Relaxed surfaces of K5BaPd9Se12 (Fmm2)

Miller indices refer to the conventional cell with roughly a = 6.4 Å, b = 10.8 Å, c = 38.8 Å. A slab's termination, or an adsorbate's site, needn't be the most stable one. Unless it was free, the lattice is the bulk crystal's, which may come from another functional.

A (001) slab (1 Ba, 5 K, 9 Pd and 12 Se atoms), relaxed in RPBE with the first 12 atoms held:
27
Lattice="6.4451 0 0 -3.0949 5.6534 0 0 0 34.1779" pbc="T T F"
K 0 0 6.73
Se 3.294 1.867 7.034
Se 0.056 3.786 7.034
Pd 3.223 0 8.697
Pd -1.547 2.827 8.697
Pd 1.675 2.827 8.688
Se 3.28 1.876 10.36
Se 0.07 3.778 10.36
K 0 0 10.737
K 1.675 2.827 13.62
Se 4.853 0.943 14.322
Se -1.503 4.71 14.322
Pd 0 0 15.997
Pd 3.223 0 15.997
Pd -1.547 2.827 15.997
Se 4.864 0.937 17.733
Se -1.514 4.717 17.733
Ba 1.675 2.827 17.976
K 0 0 20.934
Se 3.239 1.9 21.162
Se 0.111 3.753 21.162
Pd 3.223 0 22.828
Pd -1.547 2.827 22.828
Pd 1.675 2.827 22.871
Se 3.311 1.857 24.507
Se 0.039 3.796 24.507
K 0 0 24.867

A (001) slab with OH added as an adsorbate (1 Ba, 1 H, 5 K, 1 O, 9 Pd and 12 Se atoms), relaxed in RPBE with the first 12 atoms held:
29
Lattice="6.4451 0 0 -3.0949 5.6534 0 0 0 34.1779" pbc="T T F"
K 0 0 6.73
Se 3.294 1.867 7.034
Se 0.056 3.786 7.034
Pd 3.223 0 8.697
Pd -1.547 2.827 8.697
Pd 1.675 2.827 8.688
Se 3.28 1.876 10.36
Se 0.07 3.778 10.36
K 0 0 10.737
K 1.675 2.827 13.62
Se 4.853 0.943 14.322
Se -1.503 4.71 14.322
Pd 4.897 2.827 15.983
Pd 0.129 5.649 15.983
Pd 3.349 5.651 15.984
Se 4.855 0.941 17.681
Se -1.507 4.71 17.68
Ba 1.646 2.783 18.187
Se 3.204 1.898 20.998
Se 0.062 3.68 20.952
K 6.369 0.001 21.235
Pd 3.137 0.016 22.676
Pd 1.628 2.827 22.736
Pd 4.847 2.847 22.69
Se -0.009 3.812 24.314
Se 3.271 1.922 24.359
K 0.1 0.258 25.468
O 3.062 3.548 26.228
H 3.424 2.981 26.927

A (001) slab with OH added as an adsorbate (1 Ba, 1 H, 5 K, 1 O, 9 Pd and 12 Se atoms), relaxed in RPBE with the first 12 atoms held:
29
Lattice="6.4451 0 0 -3.0949 5.6534 0 0 0 34.1779" pbc="T T F"
K 0 0 6.73
Se 3.294 1.867 7.034
Se 0.056 3.786 7.034
Pd 3.223 0 8.697
Pd -1.547 2.827 8.697
Pd 1.675 2.827 8.688
Se 3.28 1.876 10.36
Se 0.07 3.778 10.36
K 0 0 10.737
K 1.675 2.827 13.62
Se 4.853 0.943 14.322
Se -1.503 4.71 14.322
Pd -1.546 2.824 15.982
Pd 0.131 5.646 15.983
Pd 3.349 5.649 15.984
Se 4.857 0.939 17.677
Se -1.505 4.707 17.68
Ba 1.667 2.757 18.215
Se 0.069 3.705 20.939
Se 3.277 1.789 20.972
K 3.362 5.549 21.347
Pd 1.683 2.713 22.68
Pd 4.928 2.724 22.666
Pd 0.146 5.558 22.678
Se 3.348 1.764 24.302
Se 0.073 3.687 24.292
K 0.53 0.033 25.838
O 4.646 0.671 26.453
H 4.285 1.3 27.098

A (001) slab with O2H added as an adsorbate (1 Ba, 1 H, 5 K, 2 O, 9 Pd and 12 Se atoms), relaxed in RPBE with the first 12 atoms held:
30
Lattice="6.4451 0 0 -3.0949 5.6534 0 0 0 34.1779" pbc="T T F"
K 0 0 6.73
Se 3.294 1.867 7.034
Se 0.056 3.786 7.034
Pd 3.223 0 8.697
Pd -1.547 2.827 8.697
Pd 1.675 2.827 8.688
Se 3.28 1.876 10.36
Se 0.07 3.778 10.36
K 0 0 10.737
K 1.675 2.827 13.62
Se 4.853 0.943 14.322
Se -1.503 4.71 14.322
Pd 4.895 2.826 15.982
Pd 0.129 5.65 15.982
Pd 3.348 5.65 15.983
Se 4.856 0.94 17.677
Se -1.508 4.711 17.677
Ba 1.641 2.767 18.211
Se 3.227 1.806 20.971
Se 0.043 3.69 20.965
K 3.312 5.578 21.629
Pd 1.634 2.745 22.676
Pd 4.855 2.746 22.66
Pd 0.088 5.572 22.657
Se 3.253 1.779 24.269
Se 0.014 3.713 24.273
H 1.632 4.651 26.492
K 4.548 3.228 27.343
O 2.026 4.364 27.341
O 3.004 5.414 27.61

A (001) slab with O2H added as an adsorbate (1 Ba, 1 H, 5 K, 2 O, 9 Pd and 12 Se atoms), relaxed in RPBE with the first 12 atoms held:
30
Lattice="6.4451 0 0 -3.0949 5.6534 0 0 0 34.1779" pbc="T T F"
K 0 0 6.73
Se 3.294 1.867 7.034
Se 0.056 3.786 7.034
Pd 3.223 0 8.697
Pd -1.547 2.827 8.697
Pd 1.675 2.827 8.688
Se 3.28 1.876 10.36
Se 0.07 3.778 10.36
K 0 0 10.737
K 1.675 2.827 13.62
Se 4.853 0.943 14.322
Se -1.503 4.71 14.322
Pd 0 0 15.983
Pd 3.223 0 15.983
Pd -1.547 2.827 15.983
Se 4.859 0.94 17.679
Se -1.508 4.713 17.679
Ba 1.675 2.819 18.206
Se 3.268 1.877 20.974
Se 0.079 3.764 20.98
K 3.349 5.647 21.609
Pd 1.676 2.82 22.68
Pd 4.897 2.82 22.67
Pd 0.127 5.649 22.667
Se 3.288 1.857 24.286
Se 0.061 3.784 24.274
H 1.515 0.469 26.445
O -1.818 5.619 27.25
K -1.38 2.765 27.346
O 0.114 0.661 27.743

A (001) slab with O2H added as an adsorbate (1 Ba, 1 H, 5 K, 2 O, 9 Pd and 12 Se atoms), relaxed in RPBE with the first 15 atoms held:
30
Lattice="6.4451 0 0 -3.0949 5.6534 0 0 0 34.1779" pbc="T T F"
K 0 0 6.81
Se 3.305 1.861 7.195
Se 0.045 3.792 7.195
Pd 1.675 2.827 8.844
Pd 3.223 0 8.872
Pd -1.547 2.827 8.872
Se 3.255 1.89 10.548
Se 0.095 3.763 10.548
K 0 0 10.698
Ba 1.675 2.827 13.696
Se 4.865 0.937 13.949
Se -1.515 4.717 13.949
Pd 0 0 15.682
Pd 3.223 0 15.682
Pd -1.547 2.827 15.682
Se 4.836 0.953 17.321
Se -1.486 4.699 17.322
K 1.66 2.792 18.576
Se 3.27 1.835 21.473
Se 0.053 3.742 21.473
K 3.337 5.612 22.072
Pd 1.657 2.789 23.155
Pd 4.886 2.786 23.158
Pd 0.113 5.619 23.153
Se 3.265 1.831 24.773
Se 0.054 3.752 24.773
K -1.083 1.978 27.567
O 3.456 5.388 28.359
O -0.129 0.427 29.618
H 3.152 5.342 30.25

A (001) slab with O2H added as an adsorbate (1 Ba, 1 H, 5 K, 2 O, 9 Pd and 12 Se atoms), relaxed in RPBE with the first 15 atoms held:
30
Lattice="6.4451 0 0 -3.0949 5.6534 0 0 0 34.1779" pbc="T T F"
K 0 0 6.81
Se 3.305 1.861 7.195
Se 0.045 3.792 7.195
Pd 1.675 2.827 8.844
Pd 3.223 0 8.872
Pd -1.547 2.827 8.872
Se 3.255 1.89 10.548
Se 0.095 3.763 10.548
K 0 0 10.698
Ba 1.675 2.827 13.696
Se 4.865 0.937 13.949
Se -1.515 4.717 13.949
Pd 0 0 15.682
Pd 3.223 0 15.682
Pd -1.547 2.827 15.682
Se 4.836 0.954 17.321
Se -1.484 4.7 17.322
K 1.743 2.881 18.586
Se 3.389 1.935 21.487
Se 0.164 3.845 21.481
K 0.103 0.06 22.101
Pd 3.328 0.066 23.167
Pd -1.446 2.889 23.166
Pd 1.774 2.892 23.162
Se 3.383 1.944 24.78
Se 0.167 3.839 24.787
H 0.104 2.009 26.98
K 3.89 0.117 27.764
O -0.325 1.78 27.831
O 0.129 0.425 28.075

A (001) slab with O2H added as an adsorbate (1 Ba, 1 H, 5 K, 2 O, 9 Pd and 12 Se atoms), relaxed in RPBE with the first 15 atoms held:
30
Lattice="6.4451 0 0 -3.0949 5.6534 0 0 0 34.1779" pbc="T T F"
K 0 0 6.81
Se 3.305 1.861 7.195
Se 0.045 3.792 7.195
Pd 1.675 2.827 8.844
Pd 3.223 0 8.872
Pd -1.547 2.827 8.872
Se 3.255 1.89 10.548
Se 0.095 3.763 10.548
K 0 0 10.698
Ba 1.675 2.827 13.696
Se 4.865 0.937 13.949
Se -1.515 4.717 13.949
Pd 0 0 15.682
Pd 3.223 0 15.682
Pd -1.547 2.827 15.682
Se 4.836 0.953 17.322
Se -1.486 4.699 17.322
K 1.66 2.788 18.571
Se 3.264 1.823 21.466
Se 0.039 3.728 21.473
K 3.326 5.602 22.067
Pd 1.653 2.774 23.148
Pd 0.103 5.605 23.147
Pd 4.875 2.775 23.154
Se 3.252 1.816 24.776
Se 0.051 3.737 24.76
H 1.532 0.477 26.894
O -1.802 5.613 27.69
K -1.392 2.737 27.75
O 0.154 0.653 28.217
